Relaxed structures from a DFT study of C on Cl's site in free-standing monolayer BiOCl

They can include metastable forms and reference structures, such as a clean host or a free molecule. Learned potentials proposed many of the starting structures, and made any amorphous part.

A slab (Bi50CCl49O50, charge +2, net moment 1 μB), relaxed in r2SCAN+rVV10:
150
Lattice="19.2536 0 0 0 19.2536 0 0 0 21" pbc="T T F"
Cl 3.919 19.184 7.591
Cl 3.87 15.349 7.726
Cl 7.731 15.371 7.729
Cl 7.754 19.233 7.726
Cl 0.019 0.02 7.759
Cl 11.611 0.018 7.775
Cl 15.515 0.12 7.838
Cl 3.828 3.83 7.759
Cl 11.588 3.846 7.799
Cl 7.707 3.859 7.759
Cl 3.724 7.584 7.839
Cl 7.653 7.656 7.778
Cl 11.553 7.68 7.781
Cl 0.005 11.514 7.799
Cl 3.832 11.491 7.775
Cl 7.685 11.503 7.764
Cl 11.554 11.549 7.765
Cl 15.424 11.55 7.781
Cl 11.599 15.417 7.764
Cl 15.447 15.449 7.778
Cl 19.246 15.396 7.76
Cl 15.488 3.839 7.883
Cl 19.189 3.911 7.872
Cl 0.008 7.615 7.883
Cl 15.429 7.673 7.862
Bi 2.153 1.697 8.791
Bi 5.875 1.898 9.066
Bi 9.674 1.906 9.122
Bi 5.762 5.768 9.129
Bi 9.626 5.769 9.13
Bi 5.768 9.609 9.15
Bi 9.625 9.623 9.13
Bi 13.464 9.641 9.145
Bi 1.944 13.431 9.122
Bi 5.795 13.433 9.112
Bi 9.64 13.464 9.121
Bi 13.481 13.48 9.13
Bi 17.334 13.48 9.13
Bi 1.952 17.229 9.066
Bi 5.86 17.245 9.066
Bi 9.672 17.31 9.112
Bi 13.497 17.337 9.15
Bi 17.336 17.345 9.129
Bi 13.482 1.935 9.182
Bi 13.47 5.818 9.195
Bi 1.916 9.624 9.182
Bi 17.287 9.636 9.195
Bi 17.291 2.042 9.254
Bi 1.812 5.815 9.254
Bi 17.334 5.773 9.345
O 3.904 1.845 10.261
O 3.899 17.285 10.324
O 2.004 19.201 10.262
O 5.819 19.204 10.324
O 13.504 0.004 10.441
O 7.724 1.903 10.375
O 11.559 1.918 10.426
O 0.291 1.968 10.366
O 1.881 3.555 10.366
O 5.792 3.81 10.388
O 9.635 3.837 10.401
O 7.691 5.754 10.398
O 11.537 5.771 10.432
O 5.735 7.652 10.42
O 9.609 7.693 10.406
O 13.425 7.724 10.42
O 3.845 9.599 10.441
O 7.683 9.594 10.404
O 11.533 9.64 10.407
O 15.38 9.679 10.42
O 1.932 11.545 10.426
O 5.778 11.523 10.397
O 9.616 11.542 10.392
O 13.463 11.571 10.407
O 17.332 11.568 10.432
O 0.013 13.469 10.401
O 3.868 13.452 10.386
O 7.712 13.457 10.387
O 11.562 13.488 10.392
O 15.411 13.495 10.406
O 1.947 15.38 10.375
O 5.806 15.371 10.362
O 9.647 15.391 10.386
O 13.51 15.421 10.404
O 17.35 15.412 10.398
O 0.04 17.312 10.388
O 7.733 17.297 10.362
O 11.58 17.325 10.397
O 15.451 17.368 10.42
O 9.652 19.235 10.387
O 17.424 0.052 10.451
O 15.401 1.952 10.498
O 13.471 3.855 10.473
O 3.797 5.678 10.451
O 15.359 5.798 10.546
O 1.898 7.703 10.498
O 17.306 7.745 10.546
O 19.249 9.634 10.473
O 17.297 3.885 10.681
O 19.218 5.806 10.682
C 0.896 2.952 11.05
Bi 3.933 19.171 11.515
Bi 3.982 3.798 11.636
Bi 3.89 15.366 11.639
Bi 0.052 19.122 11.636
Bi 7.739 19.215 11.639
Bi 15.411 -0.001 11.709
Bi 7.744 3.825 11.668
Bi 11.518 3.859 11.704
Bi 3.853 7.695 11.709
Bi 7.707 7.683 11.663
Bi 11.527 7.716 11.689
Bi 3.861 11.541 11.691
Bi 7.71 11.538 11.669
Bi 11.549 11.555 11.675
Bi 15.388 11.577 11.689
Bi 19.245 11.587 11.704
Bi 0.025 15.361 11.668
Bi 7.73 15.375 11.653
Bi 11.566 15.395 11.669
Bi 15.421 15.399 11.663
Bi 11.565 19.243 11.691
Bi 15.277 3.881 11.792
Bi 15.349 7.756 11.773
Bi 19.224 7.828 11.792
Bi 18.891 4.214 12.386
Cl 5.776 1.892 13.008
Cl 9.606 1.9 13.04
Cl 5.696 5.618 13.039
Cl 5.756 9.586 13.045
Cl 9.586 9.62 13.038
Cl 1.951 13.496 13.039
Cl 5.782 13.477 13.025
Cl 9.618 13.484 13.029
Cl 13.482 13.517 13.038
Cl 1.958 17.327 13.008
Cl 5.772 17.331 12.988
Cl 9.626 17.321 13.025
Cl 13.516 17.346 13.045
Cl 17.484 17.405 13.039
Cl 13.458 1.885 13.096
Cl 17.465 1.878 13.13
Cl 1.969 5.636 13.13
Cl 9.584 5.749 13.052
Cl 13.373 5.806 13.1
Cl 1.965 9.644 13.096
Cl 13.413 9.69 13.074
Cl 17.296 9.73 13.1
Cl 17.355 13.519 13.053
Cl 16.936 6.166 13.409

A slab (Bi50CCl49O50, net moment 1 μB), relaxed in r2SCAN+rVV10:
150
Lattice="19.2536 0 0 0 19.2536 0 0 0 21" pbc="T T F"
Cl 7.772 0.019 7.771
Cl 11.552 0.017 7.802
Cl 15.333 0.019 7.771
Cl 0.064 0.131 7.831
Cl 3.791 0.13 7.833
Cl 7.711 3.931 7.816
Cl 11.552 3.886 7.805
Cl 15.392 3.928 7.816
Cl 0.09 7.638 7.816
Cl 3.758 7.639 7.816
Cl 7.647 7.691 7.829
Cl 11.552 7.732 7.797
Cl 15.456 7.69 7.83
Cl 7.657 11.526 7.828
Cl 11.552 11.523 7.807
Cl 15.446 11.525 7.828
Cl 0.014 11.556 7.849
Cl 3.836 11.555 7.849
Cl 0.019 15.356 7.816
Cl 3.832 15.356 7.817
Cl 7.712 15.369 7.825
Cl 11.552 15.37 7.801
Cl 15.392 15.371 7.826
Cl 0.064 3.857 7.912
Cl 3.79 3.858 7.912
Bi 1.925 5.97 9.126
Bi 1.922 1.834 9.226
Bi 5.823 1.892 9.221
Bi 9.636 1.907 9.183
Bi 13.467 1.908 9.182
Bi 17.277 1.893 9.221
Bi 5.8 5.75 9.231
Bi 9.638 5.802 9.182
Bi 13.468 5.803 9.182
Bi 17.306 5.751 9.232
Bi 9.625 9.641 9.197
Bi 13.481 9.641 9.198
Bi 5.767 9.651 9.245
Bi 17.338 9.651 9.245
Bi 5.767 13.505 9.228
Bi 9.618 13.478 9.199
Bi 13.486 13.478 9.199
Bi 17.337 13.505 9.228
Bi 9.619 17.31 9.185
Bi 13.484 17.31 9.185
Bi 1.926 9.732 9.251
Bi 1.925 13.54 9.255
Bi 1.925 17.317 9.28
Bi 5.739 17.362 9.263
Bi 17.364 17.362 9.263
O 5.903 0.01 10.417
O 17.201 0.011 10.417
O 9.65 3.881 10.449
O 13.454 3.881 10.449
O 11.552 9.636 10.446
O 9.633 19.249 10.439
O 13.471 19.249 10.439
O 1.925 0.031 10.487
O 11.552 1.933 10.457
O 3.998 1.965 10.483
O 7.748 1.961 10.49
O 15.355 1.96 10.49
O 19.107 1.964 10.481
O 5.853 3.889 10.526
O 17.251 3.888 10.525
O 0.089 5.672 10.525
O 3.761 5.672 10.526
O 7.726 5.8 10.47
O 11.552 5.813 10.459
O 15.379 5.8 10.47
O 1.925 7.727 10.461
O 5.727 7.667 10.495
O 9.622 7.73 10.47
O 13.482 7.729 10.47
O 17.377 7.667 10.495
O 0.013 9.641 10.516
O 3.837 9.64 10.516
O 7.669 9.618 10.474
O 15.435 9.618 10.474
O 9.612 11.535 10.474
O 13.493 11.535 10.473
O 1.926 11.586 10.522
O 5.763 11.557 10.491
O 17.34 11.557 10.491
O 11.552 13.447 10.459
O 3.863 13.513 10.518
O 7.704 13.465 10.479
O 15.401 13.466 10.479
O 19.241 13.512 10.518
O 1.925 15.42 10.536
O 5.797 15.414 10.503
O 9.643 15.382 10.454
O 13.461 15.383 10.454
O 17.308 15.414 10.503
O -0.001 17.285 10.454
O 3.851 17.283 10.454
O 7.73 17.298 10.474
O 11.552 17.318 10.455
O 15.375 17.298 10.473
O 1.925 2.952 11.515
Bi 7.805 3.857 11.737
Bi 11.552 3.858 11.724
Bi 15.299 3.859 11.737
Bi 7.715 7.717 11.735
Bi 11.552 7.718 11.728
Bi 15.39 7.717 11.736
Bi 7.704 11.571 11.748
Bi 11.552 11.555 11.73
Bi 15.401 11.571 11.748
Bi 11.552 15.398 11.721
Bi 7.697 19.227 11.718
Bi 11.552 19.241 11.712
Bi 15.406 19.227 11.718
Bi 0.01 7.728 11.769
Bi 3.843 7.728 11.768
Bi 3.858 11.613 11.786
Bi 19.247 11.612 11.787
Bi 7.716 15.411 11.76
Bi 15.388 15.411 11.76
Bi 3.883 15.496 11.761
Bi 19.221 15.496 11.761
Bi 4.073 3.913 11.881
Bi 19.032 3.912 11.882
Bi 0.143 0.336 11.969
Bi 3.704 0.339 11.97
C 1.924 1.898 12.41
Cl 9.674 1.959 13.123
Cl 13.431 1.958 13.122
Cl 9.645 5.812 13.134
Cl 13.46 5.811 13.134
Cl 1.924 9.593 13.149
Cl 5.739 9.592 13.14
Cl 9.611 9.618 13.128
Cl 13.493 9.617 13.127
Cl 17.362 9.593 13.139
Cl 9.641 13.439 13.128
Cl 13.464 13.439 13.128
Cl 5.807 13.457 13.149
Cl 17.297 13.457 13.148
Cl 5.891 17.276 13.143
Cl 9.664 17.308 13.117
Cl 13.441 17.308 13.117
Cl 17.214 17.277 13.143
Cl 5.863 1.917 13.229
Cl 17.242 1.916 13.229
Cl 1.923 5.718 13.163
Cl 5.786 5.798 13.198
Cl 17.316 5.797 13.197
Cl 1.925 13.46 13.163
Cl 1.925 17.493 13.183

A slab (Bi50CCl49O50, net moment 1 μB), relaxed in r2SCAN+rVV10:
150
Lattice="19.2536 0 0 0 19.2536 0 0 0 21" pbc="T T F"
Cl 3.963 19.213 7.567
Cl 0.019 0.018 7.687
Cl 11.602 0.024 7.717
Cl 15.394 0.116 7.708
Cl 3.828 3.834 7.707
Cl 7.718 3.873 7.697
Cl 11.571 3.87 7.731
Cl 19.217 3.989 7.739
Cl 7.64 7.655 7.723
Cl 11.538 7.695 7.708
Cl 3.84 11.477 7.732
Cl 7.674 11.49 7.707
Cl 11.54 11.532 7.7
Cl 15.439 11.541 7.722
Cl 3.892 15.339 7.695
Cl 0.061 15.351 7.684
Cl 7.738 15.366 7.678
Cl 11.583 15.394 7.701
Cl 15.412 15.399 7.736
Cl 7.786 19.237 7.66
Cl 15.431 3.914 7.805
Cl 0.031 7.617 7.834
Cl 3.73 7.578 7.797
Cl 15.44 7.688 7.788
Cl 0.023 11.511 7.758
Bi 2.161 1.742 8.776
Bi 5.906 1.879 9.039
Bi 9.695 1.909 9.086
Bi 13.508 1.925 9.139
Bi 5.756 5.75 9.117
Bi 9.626 5.775 9.092
Bi 13.462 5.818 9.145
Bi 5.757 9.602 9.127
Bi 9.617 9.622 9.093
Bi 13.467 9.653 9.109
Bi 5.786 13.439 9.089
Bi 1.934 13.466 9.118
Bi 9.647 13.461 9.084
Bi 13.504 13.498 9.095
Bi 17.346 13.531 9.123
Bi 5.836 17.25 9.057
Bi 1.894 17.259 9.12
Bi 9.687 17.306 9.076
Bi 13.545 17.338 9.12
Bi 17.296 1.977 9.201
Bi 1.798 5.784 9.223
Bi 1.919 9.629 9.165
Bi 17.299 9.663 9.164
Bi 17.426 17.444 9.182
Bi 17.303 5.775 9.252
O 0.188 2.003 10.122
O 3.957 1.859 10.24
O 2.052 0.022 10.283
O 17.251 0.079 10.325
O 7.752 1.915 10.345
O 5.828 15.37 10.333
O 9.656 15.383 10.34
O 0.056 17.244 10.32
O 3.914 17.284 10.33
O 7.754 17.289 10.331
O 5.89 19.217 10.275
O 9.671 19.236 10.34
O 13.523 0.012 10.389
O 11.566 1.927 10.387
O 1.88 3.479 10.417
O 5.808 3.809 10.367
O 9.639 3.85 10.357
O 13.452 3.885 10.423
O 3.792 5.642 10.424
O 7.696 5.756 10.363
O 11.529 5.79 10.384
O 5.726 7.637 10.392
O 9.604 7.699 10.367
O 13.424 7.737 10.372
O 0.001 9.638 10.447
O 3.843 9.589 10.42
O 7.674 9.584 10.368
O 11.53 9.641 10.356
O 15.392 9.688 10.37
O 1.935 11.547 10.406
O 5.78 11.515 10.366
O 9.609 11.532 10.352
O 13.463 11.562 10.372
O 17.347 11.579 10.399
O 3.885 13.441 10.367
O 7.718 13.448 10.353
O 0.022 13.502 10.386
O 11.556 13.469 10.351
O 15.41 13.479 10.368
O 1.983 15.381 10.377
O 13.493 15.402 10.361
O 17.331 15.411 10.401
O 11.591 17.325 10.36
O 15.425 17.336 10.412
O 15.381 2.005 10.457
O 15.356 5.812 10.482
O 1.895 7.688 10.46
O 17.312 7.737 10.494
O 17.285 3.902 10.607
O 19.216 5.794 10.597
C 0.845 2.803 11.054
Bi 3.959 3.756 11.605
Bi 7.749 3.83 11.627
Bi 7.703 7.681 11.631
Bi 11.531 7.722 11.637
Bi 7.709 11.538 11.63
Bi 11.552 11.561 11.629
Bi 15.395 11.593 11.644
Bi 3.89 15.386 11.627
Bi 7.744 15.373 11.609
Bi 11.587 15.397 11.622
Bi 3.984 19.21 11.559
Bi 7.777 19.207 11.593
Bi 11.614 19.24 11.639
Bi 11.525 3.861 11.66
Bi 15.265 3.882 11.734
Bi 3.844 7.673 11.677
Bi 15.357 7.757 11.72
Bi 19.218 7.837 11.74
Bi 3.86 11.553 11.662
Bi 19.25 11.643 11.675
Bi 15.444 15.429 11.665
Bi 0.008 15.511 11.652
Bi 15.525 19.248 11.66
Bi 0.807 0.593 12.078
Bi 18.835 4.245 12.231
Cl 5.81 1.875 13.015
Cl 9.625 1.912 13.021
Cl 5.722 5.642 13.026
Cl 9.584 5.765 13.037
Cl 5.756 9.56 13.035
Cl 9.58 9.61 13.023
Cl 5.817 13.442 13.022
Cl 1.989 13.454 13.035
Cl 9.619 13.459 13.013
Cl 13.445 13.471 13.027
Cl 17.327 13.478 13.047
Cl 5.844 17.313 12.998
Cl 9.647 17.315 13.005
Cl 13.462 17.314 13.03
Cl 17.302 17.28 13.008
Cl 13.422 1.95 13.073
Cl 1.977 5.601 13.096
Cl 13.356 5.831 13.07
Cl 1.958 9.608 13.083
Cl 13.413 9.677 13.053
Cl 17.309 9.716 13.07
Cl 2.08 17.205 13.051
Cl 17.386 1.974 13.159
Cl 16.878 6.201 13.433

A slab (Bi50CCl49O50, net moment 1 μB), relaxed in r2SCAN+rVV10:
150
Lattice="19.2536 0 0 0 19.2536 0 0 0 21" pbc="T T F"
Cl 3.853 3.854 7.832
Cl 19.246 3.851 7.832
Cl 3.861 19.243 7.828
Cl 19.247 19.248 7.832
Cl 11.553 -0.001 7.865
Cl 15.394 3.849 7.855
Cl 7.71 3.86 7.856
Cl 11.554 3.854 7.865
Cl 0 7.708 7.855
Cl 3.851 7.705 7.858
Cl 7.7 7.7 7.866
Cl 11.552 7.702 7.868
Cl 15.4 7.705 7.869
Cl -0.002 11.551 7.866
Cl 3.851 11.552 7.865
Cl 7.702 11.551 7.868
Cl 11.552 11.551 7.87
Cl 15.402 11.551 7.869
Cl 3.851 15.392 7.853
Cl 7.705 15.398 7.868
Cl 11.552 15.401 7.868
Cl 15.4 15.4 7.866
Cl 19.246 15.393 7.856
Cl 15.394 19.248 7.858
Cl 7.715 19.25 7.853
Bi 1.922 1.93 9.175
Bi 5.787 1.918 9.223
Bi 17.315 1.935 9.227
Bi 1.921 5.794 9.228
Bi 5.778 5.776 9.241
Bi 9.632 5.775 9.249
Bi 1.933 17.317 9.223
Bi 17.33 17.331 9.242
Bi 9.629 1.922 9.251
Bi 13.475 1.926 9.252
Bi 13.482 5.776 9.253
Bi 17.34 5.768 9.258
Bi 1.923 9.633 9.252
Bi 5.775 9.632 9.252
Bi 9.628 9.629 9.255
Bi 13.48 9.625 9.255
Bi 17.327 9.625 9.254
Bi 1.926 13.477 9.251
Bi 5.776 13.482 9.252
Bi 9.625 13.481 9.255
Bi 13.477 13.478 9.255
Bi 17.328 13.477 9.251
Bi 5.765 17.34 9.254
Bi 9.624 17.328 9.252
Bi 13.475 17.328 9.252
O 1.922 0.001 10.454
O 5.776 0.01 10.5
O 9.624 0.001 10.516
O 13.476 -0.001 10.518
O 17.333 0.005 10.503
O 0.004 1.922 10.462
O 3.851 1.927 10.454
O 7.7 1.929 10.507
O 11.552 1.927 10.518
O 15.404 1.921 10.51
O 1.927 3.843 10.463
O 5.772 3.845 10.501
O 17.329 3.84 10.503
O 9.627 3.852 10.517
O 13.482 3.851 10.518
O 0.011 5.776 10.505
O 3.844 5.77 10.503
O 7.698 5.774 10.512
O 11.554 5.776 10.518
O 15.407 5.774 10.519
O 1.93 7.7 10.509
O 5.772 7.699 10.512
O 9.625 7.7 10.52
O 13.479 7.7 10.521
O 17.332 7.698 10.518
O 0.001 9.624 10.518
O 3.851 9.629 10.518
O 7.699 9.626 10.519
O 11.552 9.626 10.521
O 15.405 9.626 10.521
O 1.925 11.553 10.518
O 5.775 11.554 10.518
O 9.625 11.552 10.521
O 13.478 11.552 10.522
O 17.329 11.551 10.52
O -0.001 13.478 10.518
O 3.85 13.482 10.517
O 7.7 13.479 10.521
O 11.552 13.478 10.521
O 15.404 13.478 10.521
O 1.922 15.406 10.508
O 5.773 15.407 10.517
O 9.625 15.404 10.521
O 13.479 15.404 10.521
O 17.331 15.406 10.513
O 0.005 17.332 10.502
O 3.84 17.33 10.501
O 7.698 17.331 10.517
O 11.55 17.328 10.519
O 15.405 17.331 10.514
Bi 0.014 0.015 11.744
Bi 3.843 3.841 11.744
Bi 7.683 0.001 11.774
Bi 11.548 0 11.784
Bi 15.405 0 11.775
Bi 3.791 0.062 11.771
Bi 0.056 3.803 11.779
Bi 7.702 3.853 11.772
Bi 11.557 3.851 11.783
Bi 15.42 3.852 11.776
Bi 0.001 7.689 11.777
Bi 3.854 7.704 11.774
Bi 7.702 7.702 11.779
Bi 11.554 7.701 11.785
Bi 15.407 7.698 11.787
Bi 0 11.552 11.785
Bi 3.851 11.56 11.784
Bi 7.701 11.556 11.785
Bi 11.552 11.553 11.786
Bi 15.404 11.553 11.786
Bi 0 15.408 11.774
Bi 3.852 15.423 11.774
Bi 7.697 15.409 11.786
Bi 11.55 15.405 11.786
Bi 15.405 15.405 11.781
C 1.92 1.929 12.674
Cl 5.74 1.923 13.162
Cl 9.621 1.931 13.165
Cl 13.48 1.923 13.167
Cl 17.363 1.923 13.161
Cl 1.922 5.736 13.163
Cl 5.754 5.756 13.157
Cl 9.619 5.773 13.168
Cl 13.481 5.776 13.169
Cl 17.333 5.771 13.161
Cl 1.93 9.621 13.167
Cl 5.771 9.62 13.168
Cl 9.622 9.623 13.171
Cl 13.478 9.625 13.172
Cl 17.332 9.621 13.169
Cl 1.922 13.482 13.166
Cl 5.774 13.481 13.168
Cl 9.625 13.477 13.172
Cl 13.48 13.479 13.171
Cl 17.331 13.481 13.169
Cl 5.769 17.335 13.156
Cl 9.623 17.331 13.168
Cl 13.481 17.332 13.169
Cl 17.344 17.343 13.158
Cl 1.924 17.363 13.162

A slab (Bi50CCl49O50, net moment 3 μB), relaxed in r2SCAN+rVV10:
150
Lattice="19.2536 0 0 0 19.2536 0 0 0 21" pbc="T T F"
Cl 3.855 3.854 7.83
Cl 19.243 3.858 7.83
Cl 3.859 19.242 7.827
Cl 19.247 19.246 7.828
Cl 11.555 -0.002 7.866
Cl 7.707 3.854 7.857
Cl 11.549 3.855 7.866
Cl 15.393 3.858 7.857
Cl 3.85 7.704 7.858
Cl 7.697 7.699 7.869
Cl 11.548 7.703 7.87
Cl 15.398 7.705 7.869
Cl 19.246 7.708 7.859
Cl 3.85 11.547 7.866
Cl 7.701 11.547 7.869
Cl 11.551 11.551 7.873
Cl 15.401 11.554 7.871
Cl 19.249 11.553 7.866
Cl 3.857 15.39 7.856
Cl 7.706 15.397 7.867
Cl 11.555 15.401 7.87
Cl 15.402 15.402 7.869
Cl 19.247 15.394 7.857
Cl 7.712 19.247 7.856
Cl 15.395 19.251 7.857
Bi 1.923 1.93 9.182
Bi 5.785 1.929 9.223
Bi 17.315 1.925 9.223
Bi 1.926 5.789 9.225
Bi 5.772 5.774 9.249
Bi 17.334 5.771 9.249
Bi 1.922 17.319 9.221
Bi 5.767 17.337 9.246
Bi 17.331 17.333 9.249
Bi 9.627 1.928 9.253
Bi 13.474 1.923 9.253
Bi 9.627 5.776 9.254
Bi 13.478 5.773 9.254
Bi 1.926 9.631 9.253
Bi 5.775 9.629 9.253
Bi 9.626 9.628 9.256
Bi 13.479 9.625 9.257
Bi 17.33 9.627 9.255
Bi 1.922 13.477 9.253
Bi 5.772 13.481 9.252
Bi 9.623 13.482 9.255
Bi 13.476 13.479 9.257
Bi 17.327 13.477 9.254
Bi 9.624 17.333 9.253
Bi 13.476 17.329 9.254
O 1.924 -0.001 10.451
O 5.766 0.008 10.505
O 9.625 0.001 10.518
O 13.477 0.002 10.518
O 17.334 0.01 10.505
O -0.001 1.926 10.454
O 3.849 1.926 10.452
O 7.698 1.925 10.508
O 11.551 1.926 10.519
O 15.405 1.926 10.509
O 1.924 3.849 10.456
O 5.768 3.841 10.503
O 17.333 3.842 10.504
O 9.624 3.85 10.519
O 13.477 3.85 10.519
O 0.007 5.769 10.507
O 3.84 5.769 10.505
O 7.696 5.772 10.515
O 11.551 5.776 10.521
O 15.406 5.773 10.517
O 1.924 7.698 10.508
O 5.77 7.697 10.516
O 9.624 7.7 10.522
O 13.479 7.7 10.522
O 17.331 7.697 10.518
O -0.001 9.626 10.52
O 3.848 9.626 10.518
O 7.698 9.625 10.522
O 11.551 9.626 10.523
O 15.404 9.625 10.523
O 1.924 11.552 10.519
O 5.775 11.552 10.519
O 9.625 11.552 10.522
O 13.478 11.552 10.523
O 17.328 11.553 10.521
O 0 13.48 10.519
O 3.849 13.479 10.517
O 7.699 13.48 10.521
O 11.551 13.479 10.522
O 15.404 13.48 10.523
O 1.926 15.406 10.508
O 5.771 15.407 10.513
O 9.624 15.405 10.521
O 13.479 15.405 10.523
O 17.331 15.408 10.516
O 0.008 17.337 10.503
O 3.842 17.337 10.502
O 7.696 17.333 10.514
O 11.551 17.329 10.52
O 15.407 17.333 10.516
Bi 3.818 0.032 11.75
Bi 0.034 0.035 11.75
Bi 7.69 0.003 11.776
Bi 11.551 0 11.785
Bi 15.414 -0.001 11.777
Bi 0.033 3.818 11.754
Bi 3.815 3.817 11.754
Bi 11.553 3.85 11.786
Bi 15.412 3.849 11.777
Bi 7.691 3.852 11.776
Bi 0.002 7.692 11.778
Bi 3.852 7.692 11.777
Bi 7.7 7.701 11.784
Bi 11.553 7.7 11.786
Bi 15.407 7.697 11.785
Bi 0 11.553 11.786
Bi 3.85 11.554 11.785
Bi 7.699 11.556 11.785
Bi 11.551 11.553 11.786
Bi 15.404 11.552 11.787
Bi -0.002 15.415 11.776
Bi 3.847 15.412 11.775
Bi 7.695 15.41 11.782
Bi 11.549 15.405 11.786
Bi 15.404 15.405 11.785
C 1.928 1.938 12.78
Cl 5.747 1.923 13.158
Cl 9.62 1.924 13.167
Cl 13.481 1.929 13.167
Cl 17.357 1.927 13.159
Cl 1.922 5.746 13.158
Cl 5.755 5.756 13.156
Cl 9.617 5.771 13.169
Cl 13.48 5.775 13.17
Cl 17.343 5.761 13.158
Cl 1.924 9.622 13.167
Cl 5.769 9.62 13.168
Cl 9.621 9.622 13.172
Cl 13.479 9.625 13.173
Cl 17.33 9.622 13.17
Cl 1.928 13.483 13.166
Cl 5.773 13.481 13.168
Cl 9.623 13.479 13.171
Cl 13.481 13.481 13.172
Cl 17.334 13.485 13.169
Cl 5.76 17.344 13.153
Cl 9.62 17.33 13.17
Cl 13.482 17.334 13.169
Cl 17.348 17.349 13.155
Cl 1.927 17.357 13.158

A slab (Bi50CCl49O50, net moment 1 μB), relaxed in r2SCAN+rVV10:
150
Lattice="19.2536 0 0 0 19.2536 0 0 0 21" pbc="T T F"
Cl 19.194 3.911 7.553
Cl 0.023 0.022 7.696
Cl 15.386 -0.001 7.716
Cl 3.829 3.827 7.695
Cl 11.492 3.839 7.747
Cl 15.339 3.879 7.686
Cl 3.853 7.718 7.715
Cl 11.507 7.693 7.737
Cl 15.368 7.736 7.701
Cl 19.225 7.765 7.686
Cl 0.012 11.613 7.746
Cl 11.55 11.554 7.743
Cl 15.411 11.597 7.736
Cl 11.516 -0.001 7.771
Cl 7.64 3.775 7.797
Cl 7.662 7.663 7.752
Cl 3.853 11.589 7.77
Cl 7.68 11.55 7.755
Cl 7.68 15.425 7.833
Cl 11.554 15.425 7.756
Cl 15.44 15.442 7.752
Cl 0.075 15.464 7.797
Cl 3.874 15.459 7.846
Cl 3.91 19.194 7.777
Cl 7.646 19.231 7.846
Bi 1.727 2.127 8.774
Bi 17.221 1.954 9.039
Bi 1.898 5.886 9.038
Bi 13.424 1.94 9.118
Bi 5.749 5.738 9.129
Bi 9.59 5.756 9.139
Bi 13.428 5.793 9.107
Bi 17.252 5.854 9.06
Bi 5.765 9.62 9.128
Bi 9.616 9.618 9.13
Bi 13.462 9.643 9.117
Bi 1.912 9.681 9.118
Bi 17.312 9.678 9.107
Bi 13.487 13.489 9.13
Bi 17.349 13.515 9.139
Bi 13.486 17.34 9.128
Bi 17.369 17.357 9.129
Bi 5.763 1.798 9.237
Bi 9.597 1.917 9.176
Bi 1.935 13.507 9.176
Bi 5.809 13.468 9.192
Bi 9.637 13.468 9.152
Bi 2.054 17.342 9.236
Bi 9.637 17.296 9.192
Bi 5.786 17.319 9.314
O 19.201 2.015 10.211
O 1.837 3.905 10.21
O 1.953 0.266 10.324
O 3.581 1.897 10.326
O 17.284 3.896 10.303
O 15.373 5.807 10.347
O 19.209 5.821 10.303
O 17.298 7.732 10.347
O 13.476 0.018 10.391
O 17.328 0.062 10.358
O 11.539 1.932 10.413
O 15.381 1.953 10.353
O 5.678 3.783 10.417
O 9.592 3.843 10.428
O 13.448 3.869 10.374
O 7.645 5.735 10.405
O 3.79 5.777 10.358
O 11.522 5.777 10.388
O 1.898 7.724 10.353
O 5.746 7.682 10.382
O 9.591 7.684 10.397
O 13.457 7.713 10.378
O 3.834 9.629 10.391
O 7.686 9.608 10.398
O 11.542 9.617 10.386
O 15.392 9.648 10.377
O 19.236 9.657 10.374
O 5.767 11.532 10.423
O 9.639 11.532 10.404
O 1.92 11.565 10.413
O 13.488 11.562 10.386
O 17.327 11.583 10.387
O 7.722 13.423 10.414
O 0.008 13.513 10.427
O 11.573 13.465 10.404
O 15.42 13.514 10.397
O 9.682 15.383 10.414
O 13.497 15.418 10.398
O 17.369 15.459 10.405
O 11.573 17.338 10.423
O 0.069 17.426 10.417
O 15.423 17.359 10.382
O 7.69 1.89 10.476
O 3.857 13.475 10.466
O 1.962 15.414 10.476
O 5.797 15.37 10.533
O 7.735 17.308 10.533
O 9.629 19.248 10.467
O 3.878 17.312 10.632
O 5.792 19.226 10.633
C 2.815 1.034 11.159
Bi 19.194 3.913 11.491
Bi 15.409 0.026 11.642
Bi 19.246 0.142 11.573
Bi 3.712 3.863 11.573
Bi 15.372 3.886 11.617
Bi 3.825 7.698 11.642
Bi 15.375 7.73 11.632
Bi 19.22 7.733 11.617
Bi 7.65 3.844 11.683
Bi 11.53 3.861 11.669
Bi 7.671 7.692 11.652
Bi 11.53 7.704 11.652
Bi 3.854 11.512 11.688
Bi 7.711 11.526 11.673
Bi 11.557 11.548 11.662
Bi 15.401 11.575 11.652
Bi 19.244 11.576 11.669
Bi 11.579 15.394 11.673
Bi 15.414 15.434 11.652
Bi 0.008 15.456 11.682
Bi 11.593 19.251 11.688
Bi 3.874 15.299 11.769
Bi 7.745 15.36 11.775
Bi 7.806 19.23 11.769
Bi 4.172 18.932 12.284
Cl 13.499 1.957 13.041
Cl 17.332 1.98 12.998
Cl 5.64 5.71 13.015
Cl 1.87 5.772 12.998
Cl 9.583 5.761 13.05
Cl 13.477 5.784 13.031
Cl 17.339 5.765 12.984
Cl 1.894 9.606 13.042
Cl 13.486 9.618 13.039
Cl 17.32 9.627 13.031
Cl 17.342 13.521 13.049
Cl 17.393 17.463 13.013
Cl 5.637 1.982 13.119
Cl 9.634 1.955 13.099
Cl 5.745 9.578 13.056
Cl 9.621 9.586 13.051
Cl 5.804 13.375 13.101
Cl 9.69 13.415 13.086
Cl 1.897 13.471 13.099
Cl 13.518 13.483 13.05
Cl 9.73 17.301 13.1
Cl 13.526 17.36 13.055
Cl 1.867 17.464 13.119
Cl 6.201 16.907 13.447
